Relaxed surfaces of Mg2In2S5 (P-3m1)

Miller indices refer to the conventional cell with roughly a = 3.8 Å, c = 15.7 Å. A slab's termination, or an adsorbate's site, needn't be the most stable one. Unless it was free, the lattice is the bulk crystal's, which may come from another functional.

A (0001) slab (2 In, 2 Mg and 5 S atoms), relaxed in r2SCAN+rVV10:
9
Lattice="3.8616 0 0 -1.9308 3.3442 0 0 0 27.0098" pbc="T T F"
S 1.931 1.115 7.221
In 0 2.229 8.366
S 0 2.229 10.742
Mg 1.931 1.115 12.018
S 0 0 13.505
Mg 0 2.229 14.992
S 1.931 1.115 16.268
In 1.931 1.115 18.644
S 0 2.229 19.789

A (0001) slab (4 In, 4 Mg and 10 S atoms), relaxed in r2SCAN+rVV10 with the first 10 atoms held:
18
Lattice="3.8616 0 0 -1.9308 3.3442 0 0 0 42.6865" pbc="T T F"
S 0 0 13.505
Mg 0 2.229 15.001
S 1.931 1.115 16.271
In 1.931 1.115 18.665
S 0 2.229 19.84
S 1.931 1.115 22.847
In 0 2.229 24.021
S 0 2.229 26.416
Mg 1.931 1.115 27.686
S 0 0 29.182
S 1.931 1.115 7.221
In 0 2.229 8.366
S 0 2.229 10.742
Mg 1.931 1.115 12.018
Mg 0 2.229 30.668
S 1.931 1.115 31.945
In 1.931 1.115 34.321
S 0 2.229 35.466
